Relaxed structures: amorphous Ti63W23B14

A learned potential made each cell by melting and quenching, and DFT then relaxed it at 0 K.

A cell of the glass, with its volume free (14 B, 63 Ti and 23 W atoms), relaxed in r2SCAN:
100
Lattice="11.5136 0 0 0 11.5136 0 0 0 11.5136" pbc="T T T"
Ti 1.167 3.303 0.145
W 1.319 8.136 0.22
W 4.383 6.88 0.36
Ti 3.81 4.163 0.537
Ti 3.673 1.631 0.607
B 6.215 5.473 0.827
Ti 5.703 9.42 1.018
Ti 6.165 2.983 1.106
B 8.974 0.254 1.26
Ti 8.785 6.51 1.277
Ti 3.123 10.096 1.298
W 1.82 5.825 1.37
Ti 11.153 10.287 1.629
W 6.86 0.342 1.666
Ti 8.734 2.645 1.685
W 10.851 4.554 1.976
Ti 8.227 9.371 2.072
Ti 11.142 7.454 2.204
Ti 11.173 1.816 2.328
W 6.079 7.235 2.314
B 4.38 2.897 2.522
Ti 1.8 0.518 2.619
Ti 2.105 3.41 2.745
Ti 3.332 7.529 2.725
Ti 7.553 4.812 2.874
Ti 4.567 0.698 3.038
Ti 4.678 5.066 2.95
Ti 1.556 9.222 3.451
Ti 8.927 0.411 3.584
W 6.597 2.519 3.792
Ti 4.804 9.371 3.781
B 0.144 3.894 4.028
Ti 1.214 5.958 3.963
Ti 9.915 5.764 4.191
Ti 6.745 10.885 4.245
Ti 9.815 8.954 4.257
Ti 9.547 2.875 4.378
B 4.942 7.113 4.404
Ti 7.538 7.322 4.461
W 11.466 10.967 4.583
Ti 3.876 2.898 4.845
Ti 0.853 1.921 4.966
B 1.661 3.984 4.988
Ti 3.005 11.391 5.186
B 5.409 1.235 5.268
W 5.933 5.191 5.358
Ti 3.379 5.589 5.448
W 0.211 7.741 5.587
W 3.167 8.284 5.627
B 1.385 9.785 5.762
B 5.952 2.904 5.961
W 8.22 4.307 6
Ti 7.578 1.277 6.138
W 10.22 0.832 6.347
Ti 11.13 4.467 6.273
Ti 5.772 8.097 6.35
W 9.302 7.11 6.507
Ti 8.127 9.865 6.486
Ti 5.193 10.684 6.562
Ti 2.183 3.078 7.036
W 10.829 9.621 7.03
Ti 1.329 0.25 7.237
B 0.097 2.381 7.25
Ti 1.624 6.288 7.397
Ti 4.723 1.622 7.454
Ti 4.639 4.242 7.506
B 4.166 9.05 7.799
W 1.933 9.104 7.774
Ti 7.033 6.319 7.945
W 6.972 3.285 8.105
Ti 9.486 2.553 8.173
Ti 4.191 6.876 8.314
B 2.711 4.692 8.505
Ti 7.022 0.281 8.585
Ti 9.377 5.244 8.646
Ti 9.64 11.208 8.712
Ti 11.159 7.356 8.765
W 8.728 8.532 8.802
W 0.41 4.188 8.874
Ti 3.446 11.277 8.943
Ti 6.085 9.167 8.99
W 0.548 1.542 9.308
B 1.726 7.815 9.505
W 2.946 2.72 9.605
Ti 0.412 9.956 9.837
W 5.513 2.372 10.039
Ti 5.351 5.079 10.097
Ti 3.544 8.97 10.247
Ti 2.346 5.798 10.322
B 9.152 6.736 10.354
Ti 8.012 1.639 10.708
Ti 10.239 3.311 10.83
Ti 5.425 11.396 10.842
Ti 6.981 7.326 10.871
Ti 7.912 4.553 10.956
Ti 8.135 10.345 10.968
Ti 11.124 5.894 11.142
Ti 10.523 0.565 11.243
Ti 1.693 0.333 11.317
W 9.982 8.458 11.396

A cell of the glass, with its volume free (14 B, 63 Ti and 23 W atoms), relaxed in r2SCAN:
100
Lattice="11.5366 0 0 0 11.5366 0 0 0 11.5366" pbc="T T T"
Ti 7.241 5.172 0.028
Ti 9.272 6.467 0.005
Ti 0.09 7.469 0.025
Ti 9.312 3.227 0.306
Ti 4.7 4.363 0.523
Ti 0.619 10.172 0.479
B 7.784 1.033 0.641
B 8.151 10.917 0.912
W 5.67 11.429 0.889
W 2.225 3.888 0.962
W 2.581 6.506 1.073
Ti 7.083 8.751 1.252
Ti 4.051 8.861 1.296
B 2.13 1.81 1.734
W 9.721 1.028 1.86
Ti 3.048 11.303 1.852
Ti 7.165 2.755 2.032
Ti 0.027 2.989 2.089
Ti 11.316 5.568 2.132
W 5.271 6.541 2.319
Ti 9.773 7.72 2.417
Ti 9.803 10.088 2.403
Ti 4.437 2.242 2.495
Ti 1.32 8.881 2.477
W 0.584 0.188 2.632
Ti 8.264 5.434 2.578
W 7.318 0.217 2.993
B 3.3 7.475 3.055
Ti 2.968 4.858 3.164
Ti 5.387 8.969 3.554
W 9.355 3.289 3.789
Ti 5.961 4.396 3.881
B 11.13 1.795 3.968
B 6.143 1.912 4.009
B 2.405 11.278 4.038
Ti 4.735 0.012 4.115
Ti 2.068 2.05 4.106
Ti 1.301 6.825 4.303
Ti 9.42 0.311 4.575
Ti 7.019 7.011 4.584
Ti 8.079 9.456 4.552
Ti 0.172 4.191 4.733
W 9.776 6.366 4.68
Ti 10.933 8.956 4.703
Ti 2.708 9.139 4.792
Ti 4.253 6.655 4.985
B 7.995 4.951 5.066
Ti 0.535 11.435 5.309
Ti 4.571 2.539 5.581
W 2.624 4.607 5.634
Ti 7.566 2.721 5.662
Ti 6.919 0.084 5.92
B 9.273 8.107 6.194
Ti 5.262 8.98 6.153
Ti 10.603 1.969 6.288
Ti 3.025 11.526 6.319
Ti 5.967 5.039 6.548
Ti 11.265 6.629 6.629
Ti 9.71 4.32 6.652
B 5.039 0.774 6.767
W 1.764 2.393 6.889
W 0.844 9.237 6.936
Ti 10.077 10.484 7.047
Ti 8.072 6.417 7.225
W 2.695 6.975 7.182
Ti 7.686 9.312 7.493
Ti 3.807 4.249 7.842
W 0.959 4.621 7.98
Ti 8.59 0.96 8.123
Ti 6.125 2.373 8.052
W 2.975 9.561 8.212
Ti 5.416 10.727 8.21
Ti 0.932 0.422 8.36
W 4.993 7.42 8.373
W 3.816 1.37 8.603
Ti 9.774 8.038 8.623
Ti 8.34 3.579 9.032
W 0.836 7.217 8.981
Ti 10.906 2.612 9.106
Ti 10.251 5.446 9.115
B 9.273 10.21 9.194
Ti 5.92 5.043 9.413
B 8.12 5.834 9.494
W 0.087 9.846 9.545
W 2.092 2.954 9.732
Ti 7.263 7.814 9.826
B 4.418 3.321 9.859
Ti 2.984 5.573 9.997
B 5.188 0.342 10.222
Ti 7.332 10.97 10.267
Ti 2.947 11.116 10.42
Ti 2.654 8.292 10.517
W 5.14 9.51 10.464
Ti 9.69 0.476 10.638
Ti 6.477 2.318 10.757
Ti 0.315 4.568 10.985
W 5.045 6.928 11.216
Ti 9.432 9.262 11.287
Ti 0.709 1.342 11.491
W 3.802 1.735 11.504

A cell of the glass, with its volume free (14 B, 63 Ti and 23 W atoms), relaxed in r2SCAN:
100
Lattice="11.5236 0 0 0 11.5236 0 0 0 11.5236" pbc="T T T"
Ti 0.732 1.331 0.125
B 6.264 4.079 0.07
B 5.146 8.561 0.136
Ti 6.168 6.494 0.177
Ti 6.256 0.158 0.374
Ti 9.187 0.343 0.443
W 0.348 7.522 0.378
Ti 8.637 7.512 0.479
B 5.422 2.556 0.571
Ti 9.94 2.969 0.739
B 8.358 9.828 0.723
Ti 2.939 2.994 0.79
Ti 3.958 10.188 1.175
Ti 2.122 5.661 1.694
Ti 10.692 9.852 1.72
B 10.234 7.591 1.82
Ti 7.882 4.991 1.931
Ti 10.651 5.39 1.942
W 6.575 9.098 1.867
Ti 7.27 2.221 2.028
W 1.927 8.769 2.087
W 0.61 2.969 2.206
Ti 5.065 4.44 2.157
B 7.032 7.049 2.192
W 4.433 1.453 2.256
Ti 4.467 7.533 2.444
Ti 1.857 0.35 2.54
Ti 8.35 10.884 3.022
Ti 10.761 0.788 3.301
W 0.085 7.637 3.443
W 8.8 7.872 3.418
Ti 5.845 11.433 3.388
Ti 9.622 3.318 3.527
Ti 2.877 3.399 3.516
B 0.759 9.977 3.693
B 7.387 3.971 3.772
Ti 3.334 9.988 3.975
W 2.383 6.371 4.163
B 1.237 1.964 4.29
Ti 5.598 2.704 4.336
Ti 6.537 6.291 4.28
Ti 0.423 4.395 4.561
Ti 9.404 5.626 4.848
Ti 6.495 9.216 4.849
Ti 10.196 9.966 4.775
Ti 3.474 1.139 5.04
Ti 8.35 1.523 4.998
Ti 4.263 4.899 5.338
B 0.248 6.606 5.331
B 11.443 1.964 5.41
B 10.417 7.765 5.359
W 1.092 11.458 5.421
Ti 4.191 7.683 5.676
Ti 1.255 8.675 5.786
W 7.319 4.059 6.048
Ti 5.919 0.51 6.146
Ti 2.13 3.204 6.333
Ti 8.325 7.739 6.347
Ti 3.8 10.181 6.547
Ti 10.2 3.387 6.564
W 8.075 10.691 6.554
Ti 1.95 6.09 6.757
W 10.21 0.622 6.901
W 6.081 6.176 6.972
Ti 5.158 2.89 7.183
W 10.764 6.515 7.28
Ti 10.328 9.369 7.493
Ti 0.731 1.598 7.82
Ti 7.839 2.117 7.818
Ti 6.089 9.141 7.771
Ti 1.372 10.422 8.02
Ti 3.417 0.88 8.05
W 8.814 4.955 8.053
Ti 3.802 4.9 8.157
W 2.979 8.215 8.219
W 0.49 4.447 8.253
B 8.271 9.251 8.428
W 5.849 0.285 8.838
Ti 6.385 4.659 9.172
Ti 7.998 7.164 9.161
Ti 0.482 8.19 9.199
Ti 8.369 11.337 9.217
Ti 5.046 7.201 9.425
Ti 10.305 2.801 9.502
Ti 2.254 2.925 9.622
B 1.773 0.473 9.686
Ti 10.945 11.513 9.683
Ti 1.879 6.006 9.825
Ti 4.082 9.986 9.805
W 5.013 2.59 9.904
Ti 10.471 6.02 10.103
W 9.767 9.267 10.402
Ti 6.909 9.341 10.513
Ti 7.596 2.259 10.687
Ti 8.462 4.759 10.872
W 3.554 0.77 11.039
W 4.098 4.939 11.029
Ti 1.422 10.095 11.134
W 0.601 4.28 11.405
Ti 3.151 7.695 11.366

A cell of the glass, with its volume free (14 B, 63 Ti and 23 W atoms), relaxed in r2SCAN:
100
Lattice="11.5328 0 0 0 11.5328 0 0 0 11.5328" pbc="T T T"
W 11.248 7.504 0.187
Ti 5.088 0.617 0.26
Ti 9.109 2.733 0.547
Ti 4.125 7.514 0.534
B 1.828 8.163 0.588
W 5.874 9.29 0.843
Ti 4.463 4.061 0.924
Ti 8.353 7.433 1.194
W 3.125 10.058 1.167
W 1.826 3.645 1.284
Ti 7.508 11.186 1.37
Ti 2.596 1.127 1.499
Ti 7.362 4.732 1.575
Ti 1.083 6.124 1.987
Ti 6.557 2.274 2.079
Ti 10.003 5.117 2.066
Ti 11.381 0.017 2.22
B 10.544 7.346 2.259
W 9.829 9.458 2.283
Ti 11.353 2.798 2.498
Ti 6.109 6.671 2.594
Ti 1.086 8.758 2.667
Ti 3.586 5.783 2.756
B 5.476 4.39 2.944
Ti 4.911 11.508 2.939
Ti 7.16 9.151 3.198
Ti 4.231 8.591 3.335
Ti 4.028 2.776 3.453
Ti 9.096 2.675 3.687
W 8.558 6.914 3.696
Ti 8.725 0.039 3.811
Ti 1.606 1.488 4.021
W 2.502 10.426 4.059
Ti 1.542 4.427 4.193
B 10.835 1.098 4.437
Ti 7.179 4.475 4.42
Ti 11.052 7.306 4.417
Ti 11.044 10.273 4.63
Ti 6.274 1.788 4.847
Ti 10.12 4.817 4.825
W 2.461 7.024 4.849
Ti 4.504 5.227 5.17
Ti 6.046 10.489 5.162
Ti 5.999 7.563 5.266
Ti 8.639 9.315 5.449
W 3.808 0.297 5.761
Ti 0.016 2.829 6.067
Ti 3.055 2.858 6.057
Ti 1.057 8.617 6.211
Ti 1.034 0.209 6.267
B 2.585 5.142 6.286
Ti 3.86 9.075 6.323
Ti 9.64 0.527 6.388
Ti 8.137 6.02 6.361
Ti 8.628 3.093 6.506
W 0.5 5.835 6.484
Ti 5.853 3.57 6.965
Ti 10.171 7.835 7.097
Ti 6.82 0.694 7.187
B 10.938 10.231 7.161
B 3.909 4.678 7.333
Ti 6.567 9.174 7.345
B 4.573 1.611 7.374
W 5.624 6.357 7.802
Ti 3.052 6.83 7.806
B 3.927 3.065 8.196
Ti 10.032 5.148 8.202
Ti 1.704 10.111 8.294
Ti 2.268 1.498 8.353
Ti 1.83 4.279 8.426
Ti 8.833 10.448 8.406
Ti 4.479 10.903 8.524
W 11.241 0.354 8.82
Ti 7.508 4.481 8.804
Ti 8.074 7.33 8.759
W 11.086 2.894 8.877
Ti 0.66 6.918 8.947
Ti 8.652 1.829 9.221
W 10.9 9.151 9.346
Ti 5.664 1.857 9.353
W 4.639 4.687 9.512
W 5.603 8.551 9.602
B 4.235 6.881 9.79
B 10.088 7.065 9.802
W 2.689 8.609 10.09
W 6.836 10.927 10.137
W 2.634 0.008 10.492
W 3.303 2.634 10.521
B 1.386 3.568 10.513
W 8.865 5.515 10.814
B 4.403 10.083 10.786
Ti 2.382 5.783 10.888
Ti 6.385 6.337 10.868
Ti 8.694 8.955 10.905
W 6.632 3.473 11.053
Ti 11.293 4.761 11.095
Ti 9.595 0.009 11.159
B 7.365 1.301 11.208
Ti 0.405 1.616 11.164
W 0.519 10.123 11.492

A cell of the glass, with its volume free (14 B, 63 Ti and 23 W atoms), relaxed in r2SCAN:
100
Lattice="11.5204 0 0 0 11.5204 0 0 0 11.5204" pbc="T T T"
Ti 6.261 4.515 0.19
B 10.798 4.86 0.44
Ti 2.259 10.534 0.422
W 8.821 3.666 0.469
Ti 9.94 10.744 0.462
Ti 1.968 2.309 0.781
B 2.642 6.286 0.769
B 5.977 11.481 0.893
W 3.576 4.38 1.053
W 4.916 7.016 1.082
Ti 10.765 2.278 1.159
W 10.307 7.04 1.184
W 7.741 6.457 1.385
B 4.362 11.229 1.414
Ti 1.212 8.056 1.483
Ti 7.276 9.303 1.466
Ti 4.975 2.084 1.738
W 1.06 4.846 1.726
W 7.826 0.845 1.768
B 7.064 2.947 1.754
Ti 0.505 11.486 2.008
B 7.767 4.407 2.344
Ti 3.853 9.223 2.509
Ti 10.149 4.896 2.729
W 10.442 9.314 2.736
Ti 2.755 0.379 2.786
Ti 5.573 4.911 2.751
Ti 3.052 6.432 3.177
W 5.673 11.373 3.315
W 9.929 0.283 3.416
Ti 9.07 2.729 3.412
Ti 5.937 7.603 3.402
Ti 0.663 2.524 3.458
Ti 8.704 7.584 3.594
W 3.231 3.806 3.704
Ti 0.192 6.92 3.662
Ti 1.499 9.251 3.889
Ti 6.353 2.693 4.037
B 1.022 4.763 3.982
B 7.736 0.885 4.195
Ti 7.935 10.085 4.198
Ti 7.98 5.09 4.566
Ti 3.818 1.504 4.686
Ti 0.613 0.036 4.903
W 4.944 5.699 5.18
Ti 3.305 10.658 5.171
B 10.702 1.911 5.358
W 10.738 4.16 5.37
Ti 5.716 9.273 5.419
W 3.447 7.849 5.587
Ti 10.221 9.221 5.568
Ti 1.556 6.064 5.873
Ti 10.268 6.683 5.946
Ti 6.133 0.474 5.977
Ti 8.277 2.651 6.038
Ti 7.424 7.17 6.002
Ti 1.479 2.803 6.14
Ti 9.219 0.115 6.167
Ti 4.64 2.903 6.376
Ti 1.285 9.136 6.704
W 6.604 4.65 7.017
Ti 3.581 4.981 7.37
W 4.21 9.676 7.435
Ti 9.268 4.986 7.497
Ti 0.432 0.162 7.554
Ti 2.954 0.915 7.593
Ti 7.286 9.891 7.647
W 10.373 2.172 7.739
Ti 5.431 7.297 7.775
W 0.541 4.703 7.874
Ti 8.737 7.757 8.224
Ti 7.728 1.024 8.346
B 0.97 2.361 8.348
W 2.575 7.351 8.369
Ti 11.381 7.281 8.471
Ti 5.296 0.215 8.73
Ti 9.858 10.532 8.844
W 5.451 2.99 8.933
B 2.205 5.291 9.135
B 5.653 9.44 9.177
Ti 8.348 3.362 9.265
Ti 7.016 5.594 9.337
Ti 2.587 10.284 9.311
B 4.301 8.404 9.432
Ti 2.717 3.148 9.477
Ti 11.307 3.534 10.149
Ti 4.151 5.727 10.131
Ti 0.63 0.884 10.226
Ti 9.585 5.87 10.268
W 9.371 1.316 10.519
Ti 0.291 9.086 10.465
Ti 7.345 10.633 10.514
Ti 6.461 7.758 10.557
W 0.95 6.07 10.786
Ti 9.093 8.47 10.832
Ti 3.977 0.932 10.915
Ti 6.68 1.872 11.001
B 4.574 3.162 11.002
Ti 2.805 8.092 11.018
W 4.828 9.819 11.246

A cell of the glass, with its volume free (14 B, 63 Ti and 23 W atoms), relaxed in r2SCAN:
100
Lattice="11.5259 0 0 0 11.5259 0 0 0 11.5259" pbc="T T T"
W 6.998 0.634 0.17
W 1.194 7.401 0.356
Ti 4.689 10.845 0.366
Ti 7.136 3.063 0.475
Ti 9.96 6.518 0.557
Ti 3.984 8.116 0.607
Ti 9.671 0.707 0.662
Ti 2.91 5.385 0.693
Ti 1.272 3.009 0.757
Ti 10.452 9.339 0.751
Ti 10.044 3.612 0.852
Ti 1.7 9.752 1.175
W 7.559 5.41 1.46
Ti 4.702 3.861 1.933
Ti 0.452 0.531 2.021
W 0.412 5.303 1.979
Ti 8.199 7.961 2.145
Ti 2.972 1.648 2.27
Ti 5.845 9.565 2.271
Ti 8.267 10.782 2.302
Ti 5.33 6.729 2.44
Ti 5.655 1.184 2.489
Ti 8.347 2.206 2.777
B 10.364 10.231 2.806
Ti 3.349 10.526 2.842
Ti 2.372 7.14 2.932
Ti 11.005 7.588 3.118
W 11.151 2.92 3.258
W 9.436 5.202 3.323
W 2.291 4.067 3.471
B 7.365 6.372 3.598
W 0.818 9.936 3.662
W 6.57 4.175 3.785
B 4.473 5.088 3.899
Ti 10.296 0.473 4.301
B 8.811 7.206 4.286
B 6.41 2.008 4.572
B 5.754 6.376 4.582
Ti 6.865 8.44 4.606
Ti 7.253 11.359 4.564
W 4.528 0.113 4.745
W 1.893 1.07 4.741
W 0.572 5.363 4.806
Ti 4.125 8.706 4.849
Ti 9.699 9.338 4.829
Ti 4.317 2.993 4.908
B 2.455 10.329 5.112
B 9.978 4.358 5.318
Ti 8.616 2.384 5.355
Ti 3.187 6.065 5.477
B 5.293 5.036 5.553
Ti 1.175 8.229 5.623
Ti 7.83 5.559 5.71
Ti 11.512 2.71 5.851
Ti 10.308 6.69 5.991
W 0.395 10.977 6.169
B 3.395 1.517 6.33
W 2.326 3.618 6.598
Ti 5.997 0.958 6.715
Ti 6.518 3.491 6.657
W 5.566 7.044 6.743
W 8.515 10.982 6.836
Ti 5.98 9.849 7.056
Ti 3.229 10.916 7.059
Ti 8.041 7.931 7.163
W 9.101 3.839 7.469
Ti 3.26 8.224 7.494
W 10.337 9.158 7.548
Ti 1.305 6.026 7.557
B 8.053 1.793 7.659
Ti 10.362 1.091 7.787
W 4.4 4.894 7.759
Ti 1.683 1.463 8.006
Ti 4.28 2.301 8.271
Ti 0.06 3.646 8.446
W 9.853 6.049 8.491
B 8.028 9.606 8.646
Ti 6.928 5.73 8.658
Ti 0.908 10.558 8.733
Ti 7.258 0.156 9.112
W 6.641 2.797 9.257
Ti 5.676 8.364 9.348
Ti 0.145 7.849 9.419
Ti 4.564 11.272 9.35
Ti 3.262 6.482 9.673
Ti 2.605 3.71 9.814
Ti 9.857 10.596 9.836
Ti 9.133 2.244 9.854
Ti 8.701 7.867 9.926
Ti 2.807 9.123 10.005
W 0.048 1.593 10.293
Ti 8.517 4.838 10.39
Ti 5.284 4.758 10.658
Ti 0.362 5.18 10.675
B 0.651 9.566 10.76
Ti 2.266 0.442 10.917
Ti 4.575 2.056 11.282
Ti 7.465 9.67 11.35
B 0.097 11.089 11.311
W 6.533 7.059 11.388
